Relaxed crystal structures

K3NiO2 (P42/mnm), relaxed in r2SCAN:
{"group": "P4_2/mnm", "cell": {"a": 6.048, "c": 6.902}, "sites": [["K", "2a", 0, 0, 0], ["K", "4d", 0, 0.5, 0.25], ["Ni", "2b", 0, 0, 0.5], ["O", "4f", 0.2951, 0.2951, 0]]}

KNiO2 (I-42d), relaxed in r2SCAN:
{"group": "I-42d", "cell": {"a": 5.663, "c": 7.352}, "sites": [["Ni", "4a", 0, 0, 0], ["K", "4b", 0, 0, 0.5], ["O", "8d", 0.1242, 0.25, 0.125]]}

KNiO2 (P4/nmm), relaxed in r2SCAN:
{"group": "P4/nmm", "origin": 2, "cell": {"a": 3.783, "c": 7.83}, "sites": [["K", "2c", 0.25, 0.25, 0.8424], ["Ni", "2c", 0.25, 0.25, 0.4197], ["O", "2b", 0.75, 0.25, 0.5], ["O", "2c", 0.25, 0.25, 0.1914]]}

KNiO (I4/mmm), relaxed in r2SCAN:
{"group": "I4/mmm", "cell": {"a": 9.119, "c": 5.549}, "sites": [["K", "8j", 0.1969, 0.5, 0], ["Ni", "8h", 0.1321, 0.1321, 0], ["O", "8i", 0.2777, 0, 0]]}

K2Ni2O3 (I4/mmm), relaxed in r2SCAN:
{"group": "I4/mmm", "cell": {"a": 3.962, "c": 19.165}, "sites": [["O", "2a", 0, 0, 0], ["Ni", "4e", 0, 0, 0.0879], ["O", "4e", 0, 0, 0.1751], ["K", "4e", 0, 0, 0.3164]]}

KNiO2 (P41212), relaxed in r2SCAN:
{"group": "P4_12_12", "cell": {"a": 5.459, "c": 8.124}, "sites": [["Ni", "4a", 0.2924, 0.2924, 0], ["K", "4a", 0.7357, 0.7357, 0], ["O", "8b", 0.2439, 0.1123, 0.1858]]}
